Relaxed crystal structures

BiB3O6 (R3), relaxed in r2SCAN:
{"group": "R3", "cell": {"a": 6.894, "c": 6.237}, "sites": [["Bi", "3a", 0, 0, 0.91], ["B", "9b", 0.2975, 0.4446, 0.1253], ["O", "9b", 0.3012, 0.403, -0.1099], ["O", "9b", 0.5106, 0.6314, 0.1914]]}

BiNbSiO6 (P312), relaxed in r2SCAN:
{"group": "P312", "cell": {"a": 5.046, "c": 4.943}, "sites": [["Bi", "1a", 0, 0, 0], ["Si", "1d", "1/3", "2/3", 0.5], ["Nb", "1f", "2/3", "1/3", 0.5], ["O", "6l", 0.3624, -0.0272, 0.293]]}

BiGa(BO3)2 (R-3), relaxed in r2SCAN:
{"group": "R-3", "cell": {"a": 4.831, "c": 15.731}, "sites": [["Bi", "3a", 0, 0, 0], ["Ga", "3b", 0, 0, 0.5], ["B", "6c", 0, 0, 0.2377], ["O", "18f", 0.0288, 0.4071, 0.9073]]}
